Relaxed point defects in Ba2Y2Si2O9 (P21/c)

Each is one defect in a periodic cell, named by the atoms that it adds and removes. Nearby atoms may have rearranged, and its site needn't be the most stable one. Unless it was free, the lattice is the bulk crystal's, which may come from another functional.

Y in place of one Ba atom (Ba15O72Si16Y17, charge +1), loosely relaxed in r2SCAN:
120
Lattice="-3.8901 0 -10.4359 0 -11.584 0 -15.2718 0 -0.0213" pbc="T T T"
O -14.133 -8.41 -10.318
O -6.523 -8.179 -10.313
O -18.616 -8.359 -10.199
O -10.964 -8.42 -10.203
Y -14.356 -4.453 -9.945
Y -6.728 -4.488 -9.871
O -6.84 -10.768 -9.804
Y -18.193 -4.467 -9.826
Y -10.589 -4.505 -9.781
O -8.573 -5.638 -9.381
O -4.871 -5.622 -9.425
O -18.187 -10.828 -9.259
O -16.335 -8.871 -9.275
O -8.678 -8.859 -9.273
O -16.231 -5.65 -9.272
O -12.554 -5.66 -9.347
O -14.461 -10.834 -9.201
O -10.498 -10.84 -9.235
Si -7.054 -9.254 -9.246
Si -14.705 -9.251 -9.059
Si -17.951 -9.252 -9.031
Si -10.283 -9.257 -9.008
Ba -16.333 -1.064 -8.758
Ba -8.653 -1.013 -8.772
Ba -12.452 -0.998 -8.747
Ba -4.863 -0.929 -8.709
O -14.31 -2.988 -8.165
O -6.679 -2.901 -8.174
O -10.593 -2.848 -8.109
O -3.107 -2.919 -8.047
O -6.551 -9.008 -7.726
O -14.32 -8.695 -7.592
O -2.988 -8.763 -7.484
O -10.612 -8.746 -7.499
Ba -4.852 -6.863 -7.137
Ba -8.593 -6.866 -6.996
Ba -16.284 -6.861 -6.932
Ba -12.485 -6.78 -6.942
Si -14.692 -3.475 -6.665
Si -10.227 -3.462 -6.663
Si -6.976 -3.454 -6.672
O -10.465 -5.055 -6.606
Si -2.674 -3.438 -6.582
O -6.696 -5.035 -6.506
O -16.31 -3.08 -6.459
O -8.646 -11.456 -6.381
O -14.473 -5.041 -6.352
O -2.919 -5.029 -6.362
O -8.601 -3.116 -6.385
O -12.382 -11.463 -6.321
O -16.359 -11.405 -6.342
O -4.733 -11.413 -6.233
Y -14.309 -10.28 -5.879
Y -10.551 -10.257 -5.751
Y -6.725 -10.273 -5.811
Y -2.914 -10.274 -5.763
O -6.346 -2.578 -5.471
O -14.1 -2.547 -5.477
O -10.846 -2.67 -5.395
O -3.175 -2.543 -5.326
O -8.392 -8.936 -5.14
O -12.686 -9.032 -4.994
O -15.806 -8.838 -4.968
O -5.268 -8.83 -4.877
Y -16.217 -1.302 -4.694
Y -8.605 -1.324 -4.7
Y -12.449 -1.29 -4.585
Y -4.832 -1.254 -4.469
O -2.89 -8.304 -4.277
O -12.387 -6.557 -4.054
O -8.678 -6.518 -4.057
O -10.454 -0.152 -4.097
O -14.403 -0.122 -4.148
O -6.795 -0.127 -4.105
O -2.827 -11.556 -3.92
O -10.518 -8.509 -3.929
Si -12.142 -8.121 -3.772
Si -8.896 -8.097 -3.846
Si -16.586 -8.248 -3.695
Si -4.447 -8.23 -3.633
Ba -10.552 -4.732 -3.564
Ba -14.311 -4.802 -3.505
Ba -6.684 -4.835 -3.515
Ba -2.903 -4.795 -3.54
O -16.232 -6.722 -3.287
O -4.779 -6.712 -3.22
O -8.485 -2.854 -2.97
O -16.245 -2.849 -2.988
O -4.825 -2.972 -2.886
O -12.575 -2.875 -2.873
O -8.401 -8.631 -2.407
O -1.278 -9.138 -2.312
O -12.553 -8.615 -2.279
O -4.456 -9.108 -2.246
Y -2.856 -10.752 -1.783
Ba -14.343 -10.602 -1.713
Ba -6.701 -10.592 -1.668
Ba -10.457 -10.518 -1.708
Si -8.869 -2.341 -1.476
Si -4.455 -2.334 -1.454
Si -1.282 -2.284 -1.477
O -4.543 -0.709 -1.548
Si -12.118 -2.318 -1.429
O -1.215 -0.664 -1.386
O -10.495 -2.704 -1.302
O -12.352 -0.735 -1.264
O -10.572 -5.92 -1.173
O -2.887 -5.799 -1.159
O -8.615 -0.774 -1.22
O -14.203 -5.886 -1.096
O -6.66 -5.892 -1.075
O -2.859 -2.745 -1.117
Y -0.946 -7.018 -0.805
Y -8.575 -7.063 -0.657
Y -4.7 -7.021 -0.717
Y -12.396 -7.082 -0.536
O -0.496 -2.997 -0.271
O -8.324 -3.238 -0.247
O -5.179 -2.991 -0.18
O -12.636 -3.148 -0.137

Y in place of one Si atom (Ba16O72Si15Y17, charge -1), relaxed in r2SCAN:
120
Lattice="-3.8901 0 -10.4359 0 -11.584 0 -15.2718 0 -0.0213" pbc="T T T"
O -6.394 -8.405 -10.238
O -10.606 -8.312 -10.239
O -13.218 -9.013 -10.065
Y -14.282 -4.611 -9.923
Y -6.708 -4.474 -9.938
Y -18.266 -4.436 -9.871
Y -10.585 -4.515 -9.777
O -18.122 -11.317 -9.656
O -15.76 -8.743 -9.697
O -16.293 -5.556 -9.412
O -4.903 -5.647 -9.352
O -12.497 -5.751 -9.323
O -8.602 -5.618 -9.274
O -10.466 -10.799 -9.245
O -6.739 -10.833 -9.146
O -8.558 -8.871 -9.075
Si -14.368 -9.264 -8.975
Si -10.19 -9.238 -8.982
Si -6.94 -9.245 -8.971
Y -17.696 -9.427 -8.946
Ba -8.662 -1.056 -8.765
Ba -16.288 -1.204 -8.728
Ba -12.441 -0.971 -8.679
Ba -4.81 -1.048 -8.742
O -14.505 -10.845 -8.576
O -14.292 -3.015 -8.268
O -6.695 -2.986 -8.201
O -3.022 -2.978 -8.053
O -10.692 -2.923 -8.068
O -10.629 -8.716 -7.51
O -6.494 -8.701 -7.521
O -14.252 -8.508 -7.543
O -2.964 -8.56 -7.081
Ba -16.233 -6.804 -6.905
Ba -12.418 -6.775 -6.863
Ba -8.572 -6.838 -6.914
Ba -4.809 -6.733 -6.875
Si -14.593 -3.451 -6.733
Si -7.021 -3.451 -6.682
Si -2.587 -3.46 -6.581
Si -10.258 -3.43 -6.598
O -14.372 -5.022 -6.478
O -16.521 -11.415 -6.411
O -8.69 -11.45 -6.404
O -10.465 -5.014 -6.397
O -6.785 -5.009 -6.381
O -16.221 -3.066 -6.448
O -8.631 -3.048 -6.448
O -12.349 -11.448 -6.285
O -4.761 -11.43 -6.298
O -2.824 -5.024 -6.322
Y -14.398 -10.331 -6.032
Y -6.712 -10.316 -5.873
Y -10.544 -10.254 -5.774
Y -2.996 -10.178 -5.604
O -13.904 -2.545 -5.606
O -6.384 -2.536 -5.519
O -3.153 -2.563 -5.358
O -10.789 -2.562 -5.342
O -15.988 -8.983 -5.057
O -8.367 -8.964 -5.125
O -12.789 -9.027 -5.012
O -5.176 -9.071 -4.829
Y -16.372 -1.255 -4.717
Y -8.653 -1.298 -4.707
Y -4.847 -1.248 -4.551
Y -12.458 -1.224 -4.489
O -14.494 -0.137 -4.265
O -10.551 -8.458 -4.06
O -8.655 -6.538 -4.058
O -10.402 -0.054 -4.085
O -6.815 -0.128 -4.115
O -12.455 -6.565 -3.983
O -4.829 -6.568 -3.956
O -16.347 -6.542 -3.994
O -2.892 -0.132 -3.976
O -2.933 -8.484 -3.904
Si -8.918 -8.11 -3.869
Si -16.565 -8.126 -3.819
Si -12.187 -8.143 -3.809
Si -4.559 -8.127 -3.68
Ba -14.406 -4.759 -3.653
Ba -10.562 -4.79 -3.547
Ba -6.742 -4.778 -3.496
Ba -2.979 -4.74 -3.524
O -12.523 -3.079 -2.994
O -16.244 -2.852 -3.008
O -4.99 -2.858 -2.893
O -8.652 -2.801 -2.936
O -8.505 -8.656 -2.411
O -12.5 -8.671 -2.315
O -0.884 -8.668 -2.339
O -4.885 -8.636 -2.175
O -12.319 -0.764 -1.886
Ba -14.4 -10.635 -1.82
Ba -6.794 -10.605 -1.664
Ba -10.523 -10.444 -1.71
Ba -2.873 -10.491 -1.62
Si -12.222 -2.347 -1.589
Si -1.348 -2.332 -1.494
Si -9.018 -2.36 -1.417
Si -4.579 -2.305 -1.435
O -2.968 -2.724 -1.263
O -1.107 -0.769 -1.281
O -4.778 -0.717 -1.275
O -2.945 -5.919 -1.16
O -14.348 -5.758 -1.225
O -10.641 -2.787 -1.166
O -10.486 -6.134 -1.113
O -6.611 -5.913 -1.086
O -8.796 -0.802 -1.083
Y -12.611 -7.037 -0.684
Y -0.921 -7.044 -0.703
Y -8.473 -7.189 -0.62
Y -4.777 -7.103 -0.484
O -8.384 -3.325 -0.281
O -0.795 -3.218 -0.257
O -13.034 -2.884 -0.32
O -5.183 -3.108 -0.174
O -14.484 -8.211 -0.02

Si in place of one O atom (Ba16O71Si17Y16, charge +2), loosely relaxed in r2SCAN:
120
Lattice="-3.8901 0 -10.4359 0 -11.584 0 -15.2718 0 -0.0213" pbc="T T T"
O -18.267 -8.386 -10.393
O -6.423 -8.428 -10.328
O -14.538 -8.379 -10.204
O -10.681 -8.317 -10.108
Y -18.186 -4.452 -9.86
Y -14.252 -4.491 -9.895
Y -6.613 -4.48 -9.898
O -17.942 -11.06 -9.85
Y -10.586 -4.467 -9.758
O -16.225 -5.561 -9.372
O -6.808 -10.901 -9.335
Si -18.074 -9.555 -9.286
O -12.503 -5.707 -9.298
O -4.838 -5.683 -9.294
O -8.557 -5.544 -9.278
O -10.354 -10.785 -9.226
O -14.468 -10.824 -9.132
Si -6.907 -9.325 -9.102
Si -14.899 -9.285 -8.899
Si -10.132 -9.231 -8.887
O -8.469 -8.816 -8.87
Ba -4.731 -1.035 -8.941
Ba -16.252 -1.124 -8.754
Ba -8.651 -1.098 -8.688
Ba -12.4 -0.945 -8.726
O -16.576 -9.157 -8.61
O -14.246 -2.935 -8.198
O -6.62 -2.95 -8.188
O -10.675 -2.89 -8.064
O -3.046 -2.922 -8.087
O -6.031 -8.919 -7.723
Si -4.347 -9.406 -7.492
O -14.279 -8.673 -7.536
O -10.603 -8.732 -7.422
Ba -16.276 -6.813 -6.971
Ba -12.46 -6.806 -6.875
Ba -8.609 -6.761 -6.857
O -4.561 -10.926 -6.751
Ba -4.848 -6.392 -6.736
Si -14.617 -3.461 -6.708
Si -6.984 -3.349 -6.656
Si -10.233 -3.416 -6.608
Si -2.61 -3.401 -6.613
O -14.417 -5.044 -6.51
O -16.245 -3.053 -6.5
O -8.607 -2.973 -6.455
O -16.241 -11.506 -6.392
O -8.672 -11.435 -6.351
O -10.439 -5.007 -6.449
O -2.811 -4.979 -6.377
O -12.333 -11.485 -6.28
O -6.833 -4.91 -6.298
Y -14.257 -10.356 -5.942
Y -10.545 -10.268 -5.711
Y -6.799 -10.325 -5.731
Y -2.565 -10.271 -5.574
O -14.03 -2.606 -5.469
O -6.312 -2.399 -5.546
O -3.178 -2.532 -5.376
O -10.773 -2.59 -5.33
O -8.348 -8.951 -5.08
O -15.99 -9.03 -5.047
O -12.756 -9.056 -4.933
O -5.364 -9.092 -4.651
Y -16.158 -1.423 -4.744
Y -8.662 -1.323 -4.669
Y -12.419 -1.285 -4.448
Y -4.783 -1.319 -4.302
O -14.419 -0.186 -4.234
O -16.334 -6.544 -4.148
O -6.749 -0.152 -4.129
O -2.786 -0.158 -4.09
O -10.398 -0.104 -4.054
O -10.518 -8.499 -4.008
O -2.934 -8.51 -3.987
O -12.392 -6.57 -4.016
O -8.646 -6.557 -4.018
O -4.797 -6.57 -3.927
Si -16.575 -8.092 -3.847
Si -12.134 -8.135 -3.763
Si -8.904 -8.121 -3.797
Si -4.558 -8.139 -3.651
Ba -14.353 -4.836 -3.604
Ba -10.528 -4.769 -3.562
Ba -2.906 -4.778 -3.528
Ba -6.772 -4.825 -3.412
O -12.489 -3.123 -2.957
O -16.252 -2.902 -2.995
O -4.886 -3.065 -2.923
O -8.605 -2.808 -2.918
O -0.878 -8.581 -2.358
O -8.513 -8.653 -2.317
O -12.462 -8.626 -2.263
O -4.773 -8.601 -2.105
Ba -14.354 -10.567 -1.988
O -12.369 -0.776 -1.939
O -4.728 -0.769 -1.812
Ba -6.694 -10.559 -1.699
Ba -2.809 -10.522 -1.718
Ba -10.513 -10.531 -1.633
Si -12.196 -2.338 -1.579
Si -1.326 -2.366 -1.486
Si -4.558 -2.346 -1.504
Si -8.959 -2.318 -1.41
O -1.036 -0.807 -1.268
O -2.959 -2.706 -1.175
O -14.273 -5.866 -1.147
O -10.44 -5.936 -1.149
O -2.855 -5.927 -1.12
O -10.598 -2.652 -1.138
O -8.647 -0.765 -1.124
O -6.647 -5.933 -1.029
Y -8.553 -7.115 -0.565
Y -0.868 -7.066 -0.644
Y -12.401 -7.024 -0.632
Y -4.756 -7.046 -0.472
O -0.752 -3.271 -0.269
O -12.967 -2.886 -0.282
O -8.381 -3.284 -0.241
O -5.31 -2.933 -0.222

Si in place of one O atom (Ba16O71Si17Y16, charge +4), loosely relaxed in r2SCAN:
120
Lattice="-3.8901 0 -10.4359 0 -11.584 0 -15.2718 0 -0.0213" pbc="T T T"
O -6.241 -8.728 -10.314
O -14.069 -8.413 -10.294
O -18.624 -8.691 -10.215
O -10.849 -8.328 -10.195
Y -14.324 -4.442 -9.988
Y -18.163 -4.565 -9.791
Y -6.563 -4.579 -9.824
Y -10.65 -4.454 -9.829
O -10.357 -10.825 -9.437
O -12.542 -5.661 -9.389
O -16.285 -8.917 -9.337
O -8.586 -8.794 -9.334
O -4.808 -5.772 -9.297
O -16.181 -5.645 -9.313
O -8.596 -5.506 -9.331
O -14.41 -10.848 -9.209
Si -14.662 -9.266 -9.054
Si -10.189 -9.268 -9.061
Si -6.998 -9.196 -9.006
Si -17.871 -9.216 -8.919
Ba -8.71 -1.188 -8.768
Ba -16.237 -1.139 -8.833
Ba -12.395 -0.947 -8.83
Ba -4.785 -1.007 -8.748
O -6.923 -10.79 -8.648
O -18.049 -10.784 -8.508
O -14.232 -2.951 -8.223
O -6.62 -2.905 -8.173
O -10.723 -2.92 -8.091
O -3.016 -2.898 -8.049
O -14.312 -8.728 -7.573
O -6.691 -8.459 -7.595
O -10.528 -8.865 -7.526
O -2.828 -8.442 -7.48
Ba -12.43 -6.844 -7.006
Ba -16.155 -6.694 -6.906
Ba -8.648 -6.727 -6.932
Ba -4.792 -6.735 -6.819
Si -14.545 -3.507 -6.741
Si -10.29 -3.489 -6.658
Si -7.007 -3.427 -6.685
Si -2.58 -3.411 -6.584
O -16.188 -3.202 -6.486
O -8.649 -3.115 -6.5
O -8.944 -11.574 -6.404
Y -7.28 -10.258 -6.36
O -14.218 -5.033 -6.428
O -10.561 -5.044 -6.434
O -6.729 -4.983 -6.44
O -16.108 -0.046 -6.365
O -12.376 -11.497 -6.34
O -2.898 -4.956 -6.305
Y -2.396 -10.21 -6.163
Y -14.232 -10.348 -5.937
Y -10.688 -10.222 -5.697
O -14.024 -2.566 -5.513
O -6.451 -2.481 -5.477
O -10.774 -2.609 -5.371
O -3.027 -2.415 -5.348
O -16.005 -9.071 -5.155
O -8.518 -9.006 -5.161
Si -4.955 -10.548 -5.131
O -12.734 -9.059 -4.96
Y -15.904 -1.558 -4.794
Y -8.898 -1.455 -4.771
O -5.348 -8.985 -4.68
O -6.275 -11.391 -4.512
Y -12.432 -1.288 -4.548
O -3.593 -11.161 -4.396
Y -4.815 -1.638 -4.302
O -2.922 -8.386 -4.147
O -16.179 -6.609 -4.1
O -8.74 -6.583 -4.087
O -14.357 -0.166 -4.133
O -12.42 -6.592 -4.006
O -10.519 -0.164 -4.049
O -10.573 -8.557 -3.898
Si -16.545 -8.156 -3.913
O -4.798 -6.517 -3.912
Si -8.958 -8.15 -3.845
Si -12.186 -8.15 -3.729
Si -4.468 -8.046 -3.643
Ba -10.592 -4.78 -3.566
Ba -14.298 -4.884 -3.462
Ba -6.808 -4.899 -3.541
Ba -2.794 -4.879 -3.495
O -8.532 -2.813 -3.02
O -4.814 -3.296 -2.88
O -12.592 -2.876 -2.913
O -16.289 -2.751 -2.921
O -8.427 -8.676 -2.419
O -0.919 -8.727 -2.432
O -12.565 -8.663 -2.241
O -4.701 -8.602 -2.15
O -4.673 -0.906 -2.017
Ba -14.366 -10.605 -1.767
Ba -2.842 -10.51 -1.779
Ba -10.485 -10.536 -1.661
Ba -6.676 -10.528 -1.747
Si -4.547 -2.446 -1.515
Si -12.171 -2.321 -1.458
Si -8.903 -2.301 -1.519
Si -1.344 -2.35 -1.361
O -10.535 -2.627 -1.317
O -12.441 -0.745 -1.251
O -8.573 -0.74 -1.303
O -10.531 -5.934 -1.201
O -14.222 -6.022 -1.054
O -2.838 -6.023 -1.07
O -6.645 -5.889 -1.113
O -2.968 -2.762 -1.054
O -1.122 -0.784 -1.026
Y -8.567 -7.081 -0.676
Y -0.877 -7.198 -0.626
Y -12.309 -7.113 -0.547
Y -4.849 -7.002 -0.525
O -8.389 -3.23 -0.302
O -5.43 -2.863 -0.268
O -0.683 -3.298 -0.231
O -12.701 -3.196 -0.206

Si in place of one O atom (Ba16O71Si17Y16, charge +6), relaxed in r2SCAN:
120
Lattice="-3.8901 0 -10.4359 0 -11.584 0 -15.2718 0 -0.0213" pbc="T T T"
O -6.471 -8.579 -10.372
O -14.165 -8.42 -10.288
O -18.87 -8.838 -10.146
O -10.9 -8.42 -10.144
Y -14.323 -4.465 -10.001
Y -18.133 -4.595 -9.854
Y -6.582 -4.536 -9.937
Y -10.642 -4.468 -9.83
O -16.416 -9.063 -9.423
O -12.524 -5.669 -9.384
O -4.855 -5.746 -9.382
O -8.64 -8.885 -9.279
O -16.182 -5.673 -9.325
O -8.556 -5.566 -9.33
O -14.427 -10.858 -9.158
O -10.441 -10.849 -9.2
Si -14.767 -9.29 -9.056
Si -7.026 -9.177 -8.997
Si -17.993 -9.264 -8.888
Si -10.24 -9.27 -8.938
Ba -4.757 -1.154 -8.853
Ba -16.289 -1.106 -8.821
O -6.782 -10.769 -8.686
Ba -8.704 -1.161 -8.713
Ba -12.459 -1.011 -8.735
O -18.215 -10.794 -8.325
O -14.282 -2.971 -8.261
O -6.633 -2.976 -8.226
O -3.033 -2.978 -8.091
O -10.695 -2.935 -8.116
O -14.449 -8.7 -7.589
O -6.681 -8.437 -7.603
O -2.843 -8.393 -7.488
O -10.522 -8.746 -7.436
Ba -12.466 -6.825 -6.987
Ba -4.81 -6.6 -6.994
Ba -16.153 -6.662 -6.893
Ba -8.601 -6.679 -6.821
Si -14.564 -3.491 -6.76
Si -10.287 -3.492 -6.671
Si -6.998 -3.362 -6.69
Si -2.586 -3.421 -6.608
O -16.207 -3.183 -6.5
O -8.645 -3.101 -6.513
O -8.812 -11.471 -6.361
O -14.23 -5.003 -6.401
O -10.549 -5.044 -6.436
O -16.152 -11.552 -6.347
O -12.343 -11.46 -6.338
Y -7.124 -10.199 -6.276
O -2.903 -4.955 -6.26
O -6.663 -4.859 -6.246
Y -2.404 -10.11 -6.103
Y -14.216 -10.324 -5.969
Y -10.656 -10.206 -5.7
O -14.019 -2.503 -5.585
O -6.471 -2.204 -5.648
O -10.781 -2.592 -5.405
O -3.064 -2.381 -5.423
O -5.029 -9.065 -5.243
O -15.943 -9.035 -5.127
O -8.347 -8.945 -5.106
O -12.7 -9.043 -4.985
Y -15.89 -1.518 -4.832
Y -8.918 -1.434 -4.798
Y -12.431 -1.272 -4.566
O -3.617 -11.19 -4.458
Y -4.814 -1.653 -4.387
O -6.249 -11.254 -4.348
O -2.841 -8.233 -4.271
Si -4.957 -10.35 -4.167
O -14.347 -0.143 -4.157
O -10.511 -0.152 -4.058
Si -4.413 -8.064 -3.994
O -16.095 -6.585 -3.972
O -12.358 -6.583 -4.032
O -8.712 -6.576 -3.977
O -10.513 -8.574 -3.924
Si -16.465 -8.13 -3.887
Si -8.903 -8.155 -3.788
Si -12.131 -8.141 -3.76
O -4.946 -6.622 -3.841
Ba -10.591 -4.762 -3.555
Ba -14.24 -4.865 -3.47
Ba -2.815 -4.9 -3.528
Ba -6.848 -4.861 -3.397
O -16.294 -2.807 -3.015
O -8.499 -2.716 -3.029
O -4.813 -9.287 -2.871
O -4.803 -3.239 -2.92
O -12.597 -2.835 -2.925
O -1.011 -8.793 -2.416
O -8.398 -8.726 -2.367
O -12.528 -8.652 -2.275
O -4.703 -0.833 -2.045
Ba -14.292 -10.583 -1.82
Ba -10.521 -10.542 -1.662
Si -4.538 -2.386 -1.55
Ba -2.725 -10.625 -1.534
Si -1.296 -2.379 -1.46
Si -12.17 -2.321 -1.458
Si -8.923 -2.319 -1.506
Ba -6.837 -10.647 -1.413
O -10.541 -2.69 -1.338
O -10.504 -5.96 -1.208
O -8.66 -0.774 -1.158
O -12.42 -0.747 -1.212
O -14.218 -6.106 -1.054
O -6.588 -5.977 -1.054
O -2.902 -6.033 -1.139
O -2.941 -2.669 -1.124
O -0.983 -0.829 -1.119
Y -0.889 -7.204 -0.664
Y -12.26 -7.134 -0.567
Y -8.575 -7.115 -0.635
Y -4.788 -7.021 -0.424
O -8.363 -3.317 -0.371
O -0.682 -3.343 -0.319
O -5.369 -2.855 -0.28
O -12.715 -3.203 -0.22

Si in place of one O atom (Ba16O71Si17Y16, charge -2), loosely relaxed in r2SCAN:
120
Lattice="-3.8901 0 -10.4359 0 -11.584 0 -15.2718 0 -0.0213" pbc="T T T"
O -6.794 -8.357 -10.329
O -10.47 -8.312 -10.235
O -13.186 -9.015 -10.027
Si -16.299 -9.156 -9.915
Y -14.186 -4.517 -9.876
Y -6.684 -4.453 -9.927
O -4.099 -8.883 -9.838
Y -10.533 -4.502 -9.816
Y -18.251 -4.433 -9.807
O -16.202 -5.414 -9.553
O -6.745 -10.863 -9.346
O -10.531 -10.825 -9.296
O -12.419 -5.707 -9.317
O -4.934 -5.66 -9.298
O -8.58 -5.625 -9.345
Si -10.223 -9.281 -8.951
Si -6.995 -9.303 -9.016
Si -14.31 -9.366 -8.891
Si -18.227 -9.329 -8.785
Ba -8.661 -1.004 -8.766
Ba -16.301 -0.846 -8.804
O -8.606 -9.093 -8.735
Ba -4.866 -1.035 -8.694
Ba -12.367 -1.045 -8.642
O -14.171 -10.91 -8.317
O -3.103 -10.889 -8.263
O -6.685 -2.962 -8.161
O -14.369 -2.898 -8.233
O -10.636 -2.97 -8.087
O -18.242 -2.837 -8.128
O -6.391 -8.787 -7.613
O -10.773 -8.748 -7.522
O -14.152 -8.497 -7.513
O -3.047 -8.537 -7.308
Ba -16.232 -6.902 -7.15
Ba -8.562 -6.891 -6.985
Ba -12.418 -6.727 -6.888
Ba -4.85 -6.756 -6.838
Si -14.663 -3.411 -6.718
O -14.401 -4.991 -6.556
O -2.843 -5.026 -6.603
Si -10.23 -3.459 -6.608
Si -7.021 -3.444 -6.649
Si -2.621 -3.433 -6.65
O -16.291 -11.543 -6.36
O -8.67 -11.471 -6.408
O -10.389 -5.046 -6.42
O -6.809 -5.012 -6.393
O -16.275 -3.083 -6.372
O -8.626 -3.027 -6.426
O -12.26 -11.517 -6.211
O -4.867 -11.511 -6.204
Y -14.284 -10.348 -6.032
Y -2.896 -10.395 -5.931
Y -6.71 -10.306 -5.857
Y -10.531 -10.253 -5.761
O -14.005 -2.552 -5.516
O -3.276 -2.668 -5.388
O -10.823 -2.622 -5.36
O -6.41 -2.566 -5.441
O -15.945 -9.031 -5.125
O -12.663 -8.973 -5.121
O -8.403 -8.974 -5.144
O -5.29 -8.928 -4.918
Y -16.192 -1.291 -4.686
Y -8.617 -1.292 -4.695
Y -4.831 -1.259 -4.486
Y -12.421 -1.249 -4.439
O -16.381 -6.558 -4.223
O -8.612 -6.522 -4.156
O -14.391 -0.11 -4.177
O -2.934 -8.553 -4.084
O -12.379 -6.475 -4.074
O -2.815 -0.163 -4.096
O -10.368 -0.081 -4.083
O -6.833 -0.12 -4.075
O -10.518 -8.42 -3.984
Si -16.581 -8.133 -3.946
Si -12.154 -8.066 -3.902
Si -8.88 -8.077 -3.886
O -4.74 -6.548 -3.878
Si -4.525 -8.146 -3.75
Ba -14.426 -4.837 -3.665
Ba -10.476 -4.737 -3.594
Ba -2.897 -4.731 -3.591
Ba -6.717 -4.787 -3.528
O -12.52 -3.172 -2.943
O -4.917 -2.96 -2.872
O -16.172 -2.866 -2.946
O -8.651 -2.779 -2.902
O -12.631 -8.524 -2.452
O -8.426 -8.575 -2.422
O -0.915 -8.553 -2.403
O -4.828 -8.695 -2.253
O -12.321 -0.786 -1.955
Ba -14.348 -10.481 -1.822
Ba -10.514 -10.385 -1.771
Ba -6.799 -10.585 -1.655
Ba -2.802 -10.515 -1.727
Si -12.248 -2.355 -1.573
Si -4.525 -2.305 -1.455
Si -9.034 -2.317 -1.392
Si -1.264 -2.324 -1.44
O -4.773 -0.715 -1.443
O -10.324 -6.02 -1.155
O -2.865 -5.877 -1.177
O -2.905 -2.632 -1.23
O -0.939 -0.772 -1.198
O -14.424 -5.939 -1.104
O -6.617 -5.888 -1.127
O -10.656 -2.762 -1.119
O -8.822 -0.76 -1.071
Y -12.407 -6.781 -0.917
Y -8.424 -7.2 -0.566
Y -4.741 -7.061 -0.635
Y -1.025 -7.161 -0.54
O -13.122 -2.785 -0.309
O -8.367 -3.259 -0.247
O -0.781 -3.251 -0.205
O -5.123 -3.056 -0.158

Si in place of one O atom (Ba16O71Si17Y16, charge -4), loosely relaxed in r2SCAN:
120
Lattice="-3.8901 0 -10.4359 0 -11.584 0 -15.2718 0 -0.0213" pbc="T T T"
O -6.863 -8.324 -10.282
O -10.345 -8.288 -10.224
Si -16.268 -9.213 -9.951
O -13.11 -9.072 -9.979
O -4.171 -9.167 -9.888
Y -14.131 -4.522 -9.877
Y -6.691 -4.44 -9.944
Y -18.281 -4.468 -9.82
Y -10.521 -4.478 -9.844
O -16.153 -5.208 -9.636
O -6.759 -10.884 -9.386
O -10.484 -10.835 -9.368
O -8.595 -5.577 -9.432
O -12.339 -5.707 -9.313
O -5.072 -5.633 -9.281
Si -10.178 -9.298 -8.959
Si -6.995 -9.325 -9.005
Si -14.301 -9.443 -8.905
Si -18.215 -9.411 -8.837
Ba -16.242 -0.892 -8.827
Ba -12.318 -1.041 -8.671
Ba -8.638 -1.001 -8.701
Ba -4.839 -1.008 -8.677
O -8.584 -9.215 -8.574
O -18.288 -10.983 -8.276
O -14.123 -10.966 -8.278
O -6.711 -2.935 -8.153
O -14.298 -2.847 -8.24
O -10.568 -2.978 -8.055
O -3.028 -2.913 -8.056
O -6.334 -8.824 -7.62
O -10.811 -8.805 -7.549
O -14.208 -8.563 -7.515
O -3.046 -8.671 -7.325
Ba -16.294 -6.876 -7.317
Ba -8.497 -6.865 -7.025
Ba -12.445 -6.783 -6.955
Ba -4.72 -6.763 -6.989
Si -14.632 -3.42 -6.757
O -14.39 -5.006 -6.685
Si -10.188 -3.5 -6.576
Si -6.967 -3.431 -6.629
Si -2.611 -3.414 -6.584
O -8.655 -11.479 -6.381
O -10.363 -5.086 -6.426
O -6.722 -5 -6.388
O -16.243 -3.091 -6.421
O -16.207 -0.032 -6.372
O -2.868 -4.981 -6.344
O -8.582 -3.071 -6.343
O -12.236 -11.558 -6.214
O -4.838 -11.379 -6.087
Y -14.268 -10.389 -6.035
Y -2.755 -10.433 -5.957
Y -6.718 -10.232 -5.803
Y -10.544 -10.251 -5.749
O -13.979 -2.619 -5.511
O -6.327 -2.523 -5.459
O -10.8 -2.666 -5.334
O -3.163 -2.526 -5.348
O -8.536 -8.973 -5.158
O -16.032 -9.154 -5.093
O -12.617 -9.036 -5.091
O -5.564 -8.621 -4.831
Y -16.188 -1.333 -4.673
Y -8.61 -1.287 -4.671
Y -12.411 -1.284 -4.435
Y -4.79 -1.181 -4.397
O -16.388 -6.611 -4.322
O -12.401 -6.461 -4.281
O -3.039 -8.516 -4.18
O -8.63 -6.511 -4.204
O -14.365 -0.147 -4.185
O -10.361 -0.088 -4.083
O -6.857 -0.082 -4.066
O -2.722 -0.129 -4.073
Si -16.655 -8.156 -3.981
Si -8.917 -8.051 -3.879
Si -12.203 -8.019 -3.909
O -10.562 -8.357 -3.827
Si -4.59 -8.142 -3.663
Ba -14.445 -4.884 -3.724
Ba -2.853 -4.756 -3.576
Ba -10.526 -4.796 -3.526
Ba -6.728 -4.807 -3.546
O -4.718 -6.553 -3.358
O -12.557 -3.179 -2.936
O -4.871 -3.064 -2.911
O -16.198 -2.876 -2.903
O -8.664 -2.793 -2.89
O -12.824 -8.352 -2.485
O -8.379 -8.544 -2.44
O -1.02 -8.53 -2.415
O -4.803 -8.872 -2.228
O -12.308 -0.78 -2.012
Ba -14.348 -10.469 -1.854
Ba -10.523 -10.356 -1.778
O -4.785 -0.707 -1.825
Ba -2.759 -10.517 -1.689
Ba -6.818 -10.577 -1.646
Si -12.289 -2.34 -1.576
Si -4.555 -2.278 -1.541
Si -9.073 -2.31 -1.392
Si -1.283 -2.307 -1.405
O -2.79 -5.86 -1.175
O -14.493 -5.804 -1.226
O -2.948 -2.546 -1.184
O -0.908 -0.768 -1.178
O -10.256 -6.031 -1.124
O -6.663 -5.861 -1.144
O -10.692 -2.76 -1.122
O -8.862 -0.75 -1.088
Y -4.71 -6.986 -0.822
Y -12.545 -6.737 -0.802
Y -8.42 -7.216 -0.535
Y -0.928 -7.198 -0.435
O -13.206 -2.684 -0.321
O -8.39 -3.225 -0.234
O -0.84 -3.219 -0.151
O -5.279 -2.857 -0.227
